Relaxed structures: amorphous SiO2/HfO2 with an oxide layer of 50% La and 50% V

Each slab has the added oxide between SiO2 below and HfO2 above. Learned potentials melted, quenched and relaxed it. DFT then relaxed only its middle, for up to 12 steps.

A slab (Hf24La4O112Si24V4), relaxed in r2SCAN:
168
Lattice="10.5 0 0 0 10.5 0 0 0 30" pbc="T T F"
O 8.124 0.929 5.364
O 7.974 6.078 5.508
O 0.269 1.223 5.636
O 9.106 3.44 5.565
O 7.489 8.835 5.581
O 5.513 0.102 5.677
Si 9.298 1.867 6.002
Si 7.098 10.354 6.026
O 2.879 0.58 6.176
O 4.642 2.486 6.269
Si 8.251 4.642 6.287
O 5.643 7.14 6.301
Si 7.268 7.373 6.262
O 1.047 9.253 6.441
O 6.774 4.021 6.486
O 4.247 4.987 6.523
Si 1.318 0.357 6.557
Si 4.408 0.924 6.561
O 2.831 7.26 6.62
Si 4.265 6.544 6.944
Si 5.257 3.793 6.955
Si 1.547 7.996 7.347
O 7.22 0.104 7.638
O 9.171 1.807 7.622
O 0.276 7.023 7.63
O 9.016 5.047 7.676
O 8.074 7.434 7.695
O 1.049 0.831 8.094
O 4.71 0.629 8.151
Si 9.333 6.546 8.25
O 5.75 8.758 8.454
O 5.366 3.629 8.568
O 4.401 6.579 8.566
Si 6.03 10.327 8.691
Si 10.263 1.562 8.775
O 2.059 8.61 8.755
O 2.837 3.448 9.128
O 0.248 2.966 9.355
Si 5.082 7.664 9.549
Si 4.306 3.728 9.815
O 9.367 6.292 9.826
O 9.543 0.728 9.963
O 6.827 0.028 10.105
Si 1.567 3.511 10.139
Si 2.345 8.824 10.331
O 1.116 5.064 10.543
O 3.813 8.126 10.511
O 6.227 7.269 10.617
O 8.98 8.796 10.639
Si 8.365 10.321 10.616
O 4.748 2.441 10.762
O 4.159 4.988 10.78
O 1 8.149 10.922
Si 10.088 5.43 10.999
O 2.493 10.109 11.339
O 7.364 2.749 11.421
O 1.72 2.717 11.506
O 9.327 4.163 11.611
Si 10.075 8.082 11.665
Si 5.833 2.555 11.926
O 8.363 0.285 12.18
O 10.13 6.545 12.168
Si 6.425 7.153 12.258
V 7.663 4.161 12.627
O 7.487 5.93 12.55
La 3.151 6.068 12.587
La 10.425 2.07 12.678
O 5.845 3.914 12.84
O 7.089 8.551 12.798
O 5.721 1.317 12.99
O 5.065 6.932 13.025
Si 2.341 9.852 12.989
O 9.701 8.797 13.087
Si 8.234 9.56 13.283
O 2.138 8.303 13.373
O 1.113 0.226 13.583
O 3.66 10.361 13.86
O 8.26 3.408 13.967
O 0.593 3.509 14.242
V 4.71 1.111 14.397
O 8.255 10.204 14.711
O 3.887 2.585 14.8
O 3.084 5.081 14.812
La 0.476 9.003 15.374
O 0.179 6.486 15.481
Hf 0.974 4.654 15.649
O 7.961 6.624 15.607
O 5.685 0.728 15.656
Si 3.829 3.963 15.75
La 8.007 1.454 16.215
O 5.242 4.089 16.522
V 9.159 6.377 16.585
O 9.693 4.442 16.68
O 9.729 0.169 16.819
O 2.511 3.794 16.776
O 2.207 9.032 16.789
O 9.601 7.972 17.253
O 8.249 5.848 18.274
O 7.69 0.474 18.386
O 7.655 3.155 18.353
O 4.099 2.747 18.538
O 0.659 2.8 18.524
Hf 9.3 9.633 18.488
Hf 5.699 3.983 18.562
O 4.046 5.296 18.599
O 0.766 5.404 18.58
O 4.521 8.084 18.6
Hf 2.678 9.379 18.586
O 4.468 10.461 18.639
O 7.301 8.487 18.692
Hf 9.496 4.106 18.759
O 0.779 10.244 18.837
Hf 2.389 3.946 18.885
V 5.805 9.121 19.303
O 2.312 7.764 19.78
O 9.568 7.9 19.926
Hf 0.679 1.375 20.047
Hf 7.706 1.612 20.034
Hf 4.142 6.623 20.027
Hf 7.792 6.811 19.997
Hf 4.194 1.42 20.07
Hf 0.656 6.67 20.105
O 5.923 2.612 20.206
O 6.069 5.426 20.188
O 9.419 2.648 20.252
O 9.333 0.126 20.446
O 2.41 2.547 20.358
O 6.013 0.008 20.517
O 2.578 0.056 20.508
O 9.396 5.36 20.509
O 2.452 5.326 20.565
O 5.871 7.949 20.604
O 0.705 1.208 22.164
O 4.205 1.216 22.16
O 7.705 1.216 22.162
O 0.709 6.458 22.167
O 4.206 6.467 22.165
O 7.704 6.468 22.168
O 0.706 9.182 22.349
O 0.707 3.933 22.358
O 4.206 3.941 22.361
O 7.709 3.942 22.355
O 4.207 9.189 22.362
O 7.705 9.189 22.361
Hf 2.456 5.054 22.65
Hf 5.957 5.058 22.646
Hf 9.459 5.056 22.649
Hf 2.454 10.303 22.642
Hf 5.955 10.306 22.648
Hf 9.456 10.305 22.643
Hf 0.705 2.465 23.749
Hf 4.205 2.468 23.746
Hf 7.706 2.472 23.745
Hf 0.706 7.72 23.747
Hf 4.205 7.718 23.751
Hf 7.705 7.721 23.752
O 2.454 1.173 24.114
O 5.953 1.178 24.117
O 9.454 1.175 24.116
O 2.458 6.425 24.121
O 5.954 6.427 24.12
O 9.456 6.427 24.12
O 2.454 3.615 24.178
O 5.958 3.618 24.17
O 9.456 3.617 24.175
O 2.45 8.867 24.173
O 5.956 8.869 24.179
O 9.459 8.87 24.172

A slab (Hf24La4O112Si24V4), relaxed in r2SCAN:
168
Lattice="10.5 0 0 0 10.5 0 0 0 30" pbc="T T F"
O 7.371 4.934 5.393
O 4.651 5.591 5.365
O 1.428 1.684 5.64
O 9.384 2.866 5.634
O 2.756 3.813 5.601
O 6.246 7.569 5.579
O 9.777 0.232 5.904
Si 6.162 5.963 5.882
O 4.251 1.66 6.067
Si 10.389 1.69 6.208
O 6.855 2.518 6.244
Si 8.045 3.649 6.221
Si 3.29 5.213 6.183
O 2.093 6.323 6.196
O 6.211 10.37 6.205
Si 2.782 2.344 6.289
O 8.3 8.687 6.353
O 0.492 8.458 6.543
Si 6.706 8.83 6.525
Si 5.757 1.38 6.68
Si 9.676 9.382 6.788
Si 1.117 7.121 7.234
O 6.214 5.723 7.487
O 8.59 4.231 7.661
O 3.717 4.89 7.713
O 10.267 6.33 7.72
O 10.495 1.789 7.84
O 2.528 2.356 7.907
O 6.161 8.542 8.022
O 5.701 1.542 8.293
O 9.468 9.701 8.359
O 0.676 4.146 8.525
Si 9.78 4.975 8.486
Si 5.046 5.304 8.519
O 2.06 7.514 8.505
Si 1.121 2.605 8.681
O 3.825 9.208 9.13
O 5.766 4.124 9.336
O 4.767 6.644 9.344
Si 5.158 8.235 9.276
Si 6.179 2.519 9.507
O 7.791 2.26 9.584
Si 2.414 8.531 9.676
O 1.173 9.531 9.889
Si 10.034 9.509 9.863
O 9.363 5.431 9.971
O 1.287 2.243 10.233
O 9.504 8.095 10.477
O 9.605 0.364 10.627
Si 8.196 1.157 10.761
O 7.041 0.082 10.876
O 5.385 8.381 10.908
O 5.531 2.406 10.973
O 2.785 7.764 11.048
Si 9.094 6.625 11.068
O 7.573 6.403 11.511
La 5.023 0.299 11.841
Si 1.785 2.377 11.794
Si 4.187 7.706 11.936
O 8.345 2.197 12.018
La 6.247 4.7 12.039
O 2.723 3.647 12.08
O 2.526 1.006 12.249
O 10.059 6.363 12.392
O 4.466 6.216 12.459
O 0.407 2.693 12.717
O 4.011 8.895 13.003
Si 9.347 2.761 13.139
O 8.798 4.313 13.327
Si 9.581 5.701 13.794
O 10.394 10.26 13.83
O 6.589 8.263 13.949
O 5.765 0.783 13.965
La 2.578 4.895 13.968
La 2.1 9.882 13.973
O 1.648 7.466 14.219
O 6.243 4.609 14.388
O 9.024 1.927 14.492
O 8.678 6.804 14.663
O 0.189 5.158 14.848
Si 9.428 0.402 14.887
V 7.478 8.012 15.215
O 8.217 9.837 15.331
V 5.337 0.527 15.568
O 3.01 3.372 15.609
Si 1.904 7.421 15.79
O 3.606 0.668 15.876
V 6.585 5.007 15.97
O 3.012 6.243 16.038
O 6.408 6.762 16.185
O 2.392 8.904 16.233
O 5.549 9.504 16.293
O 9.977 0.51 16.441
O 8.16 4.572 16.502
O 5.787 1.805 16.603
O 0.657 7.09 16.814
O 5.268 4.395 16.867
Hf 10.113 5.235 16.96
Hf 3.931 2.621 17.12
O 7.803 8.438 17.172
V 8.827 9.954 17.344
Hf 3.615 9.736 17.673
Hf 3.835 5.865 17.838
O 4.257 7.814 17.926
O 0.781 4.206 17.991
Hf 6.25 7.956 18.439
O 9.926 9.192 18.413
O 8.059 0.296 18.517
O 3.361 1.095 18.489
O 9.543 6.279 18.549
O 3.515 3.983 18.584
Hf 0.816 7.698 18.92
O 5.43 9.743 18.942
O 5.609 5.99 18.964
O 2.234 6.295 19.017
O 2.047 9.325 18.984
O 5.67 2.57 19.794
Hf 1.757 4.326 19.903
O 7.642 7.858 19.916
O 1.502 2.43 20.035
Hf 1.939 0.601 20.297
Hf 5.422 4.437 20.308
Hf 8.924 9.51 20.331
Hf 5.499 0.706 20.373
Hf 8.905 6.159 20.479
O 10.194 7.824 20.567
O 0.079 5.034 20.828
O 7.272 4.996 20.895
O 0.128 10.41 20.858
O 3.722 0.026 20.972
O 3.58 4.741 20.953
O 7.204 10.366 20.962
O 1.918 1.129 22.575
O 5.413 1.127 22.569
O 8.922 1.13 22.567
O 1.919 6.377 22.572
O 5.416 6.378 22.571
O 8.919 6.381 22.569
O 1.917 3.855 22.765
O 5.414 3.857 22.76
O 8.915 3.859 22.762
O 1.919 9.104 22.763
O 5.415 9.107 22.767
O 8.918 9.11 22.763
Hf 0.166 4.975 23.055
Hf 3.665 4.976 23.056
Hf 7.165 4.976 23.055
Hf 0.17 10.227 23.056
Hf 3.666 10.225 23.06
Hf 7.166 10.224 23.054
Hf 8.916 2.389 24.15
Hf 1.916 2.391 24.157
Hf 5.414 2.39 24.15
Hf 1.917 7.64 24.154
Hf 5.416 7.639 24.155
Hf 8.917 7.642 24.151
O 0.166 1.101 24.526
O 3.667 1.102 24.529
O 7.167 1.1 24.52
O 0.167 6.352 24.523
O 3.666 6.351 24.527
O 7.168 6.351 24.523
O 0.164 3.542 24.58
O 3.666 3.543 24.582
O 7.163 3.54 24.576
O 0.167 8.794 24.581
O 3.665 8.792 24.587
O 7.167 8.792 24.58

A slab (Hf24La4O112Si24V4), relaxed in r2SCAN:
168
Lattice="10.5 0 0 0 10.5 0 0 0 30" pbc="T T F"
O 0.847 8.879 5.244
O 0.932 1.259 5.459
O 0.265 6.257 5.571
O 2.784 7.264 5.586
Si 1.23 7.497 6.014
Si 0.783 10.255 6.095
O 1.045 3.868 6.164
O 8.918 4.305 6.233
O 5.348 8.243 6.196
O 4.71 5.647 6.324
Si 4.135 7.156 6.443
Si 10.377 4.962 6.477
Si 1.398 2.364 6.588
O 9.794 10.191 6.691
O 8.168 1.87 6.814
O 2.973 2.084 6.89
O 4.761 0.127 6.98
O 6.418 3.913 7.011
O 2.071 10.156 7.113
Si 7.937 3.423 7.188
O 7.31 9.97 7.196
Si 5.804 9.42 7.264
Si 8.584 0.428 7.438
Si 3.33 0.616 7.519
Si 5.347 4.935 7.639
O 1.03 7.616 7.643
O 0.608 2.029 7.969
O 10.328 5.417 8.04
O 3.703 7.353 8.002
O 4.253 4.157 8.549
O 5.888 6.121 8.661
O 8.192 3.64 8.761
Si 0.256 6.779 8.808
O 5.713 8.797 8.768
O 9.165 0.664 8.96
O 3.46 0.611 9.127
Si 4.938 7.411 9.058
O 9.812 7.903 9.522
Si 0.04 1.465 9.565
O 1.182 6.176 10.016
Si 4.927 3.725 10.102
O 0.486 10.392 10.226
O 1.486 2.082 10.278
Si 8.317 3.55 10.297
Si 2.91 1.386 10.457
O 9.49 2.479 10.593
O 6.555 3.374 10.587
O 4.348 7.392 10.556
O 4.111 2.494 10.69
Si 10.244 9.044 10.65
O 8.688 5.044 10.833
O 4.63 4.883 11.238
Si 1.068 6.591 11.559
O 0.753 8.17 11.647
O 8.918 9.319 11.559
Si 4.086 6.314 11.703
O 3.006 0.513 11.842
O 2.536 6.257 12.223
Si 8.955 5.458 12.389
O 6.515 8.701 12.426
O 0.106 5.695 12.528
O 8.392 6.946 12.704
Si 8.104 8.519 12.682
O 4.812 6.746 13.078
La 6.352 3.058 13.22
O 8.23 4.33 13.224
Si 3.672 0.344 13.301
O 7.892 1.282 13.45
O 4.187 9.298 13.375
Si 5.379 8.239 13.466
O 4.676 1.493 13.759
O 8.368 9.166 14.178
O 10.398 0.396 14.366
O 2.557 0.311 14.572
V 8.652 0.357 14.569
O 1.064 8.283 14.744
La 2.17 6.047 14.824
O 1.549 3.614 14.928
O 5.965 8.034 14.953
O 5.874 4.353 15.127
V 1.125 9.88 15.129
O 9.253 3.517 15.744
Si 0.315 3.881 15.948
O 8.276 0.89 16.129
O 3.554 7.747 16.069
O 3.627 4.896 16.296
O 0.522 5.465 16.332
La 2.786 1.977 16.491
V 5.128 7.956 16.51
V 5.211 4.476 16.63
O 1.042 10.152 16.771
O 0.615 2.747 17.135
O 4.833 2.771 17.076
O 5.745 6.32 17.13
O 5.457 9.507 17.084
Hf 8.688 2.541 17.38
O 7.081 3.638 17.704
La 0.67 6.317 18.657
O 7.128 1.023 18.753
O 1.909 1.133 18.821
O 9.743 1.245 18.82
O 9.632 4.109 18.761
O 2.042 4.288 18.815
O 1.909 8.289 18.769
O 9.793 8.329 18.819
O 4.556 0.968 18.92
O 4.556 8.03 18.924
O 7.071 8.093 18.942
Hf 5.803 2.629 19.046
O 4.884 4.595 18.952
Hf 0.704 9.839 19.108
Hf 5.816 6.451 19.237
Hf 5.905 9.802 19.178
Hf 0.771 2.787 19.319
O 7.433 6.065 20.322
Hf 8.481 1.043 20.441
O 7.408 2.902 20.41
Hf 3.315 4.545 20.41
Hf 3.173 8.079 20.418
Hf 8.565 8.072 20.351
Hf 3.263 1.037 20.483
Hf 8.661 4.508 20.507
O 2.233 6.283 20.48
O 7.392 9.839 20.658
O 2.076 9.859 20.683
O 2.174 2.784 20.816
O 4.701 2.769 20.834
O 9.882 6.283 20.81
O 9.929 9.901 20.823
O 4.695 6.33 20.921
O 4.664 9.788 20.87
O 9.959 2.783 20.953
O 8.784 1.06 22.548
O 3.537 1.061 22.552
O 3.532 4.553 22.554
O 8.781 4.553 22.555
O 3.535 8.052 22.555
O 8.784 8.05 22.553
O 0.81 1.056 22.748
O 6.061 1.054 22.744
O 6.059 8.053 22.748
O 0.807 4.555 22.757
O 6.058 4.553 22.751
O 0.809 8.052 22.751
Hf 4.944 2.804 23.036
Hf 10.194 2.804 23.041
Hf 4.944 6.302 23.038
Hf 10.195 6.304 23.044
Hf 4.947 9.805 23.037
Hf 10.198 9.804 23.035
Hf 2.282 1.055 24.136
Hf 7.532 1.055 24.132
Hf 2.281 4.553 24.14
Hf 7.53 4.553 24.139
Hf 2.28 8.053 24.139
Hf 7.53 8.052 24.136
O 3.573 2.804 24.51
O 8.823 2.803 24.512
O 3.572 6.303 24.509
O 8.822 6.304 24.514
O 3.575 9.806 24.507
O 8.823 9.807 24.502
O 1.132 2.802 24.567
O 6.382 2.803 24.561
O 1.132 6.306 24.571
O 6.382 6.304 24.564
O 1.135 9.805 24.562
O 6.384 9.806 24.561
